Relaxed surfaces of Ba4Bi5As2 (P2/m)

Miller indices refer to the conventional cell with roughly a = 8.0 Å, b = 5.0 Å, c = 10.2 Å, beta = 95.4°. A slab's termination, or an adsorbate's site, needn't be the most stable one. Unless it was free, the lattice is the bulk crystal's, which may come from another functional.

A (10-1) slab (4 As, 8 Ba and 10 Bi atoms), relaxed in r2SCAN+rVV10:
22
Lattice="4.9486 0 0 0 11.9269 0 0 0 29.1034" pbc="T T F"
Bi 2.474 3.862 8.358
Ba 0 6.305 9.144
Bi 2.474 8.908 9.493
Ba 0 2.147 10.379
As 2.474 4.625 10.964
Bi 2.474 11.656 11.168
As 2.474 7.099 11.523
Ba 0 9.404 12.286
Bi 2.474 2.346 13.125
Ba 0 5.318 13.379
Bi 2.474 11.34 14.235
Bi 2.474 7.671 14.868
Ba 0 1.767 15.724
Bi 2.474 4.739 15.978
Ba 0 9.607 16.817
As 2.474 11.912 17.58
Bi 2.474 7.355 17.935
As 2.474 2.46 18.139
Ba 0 4.938 18.724
Bi 2.474 10.103 19.611
Ba 0 0.779 19.959
Bi 2.474 3.222 20.746
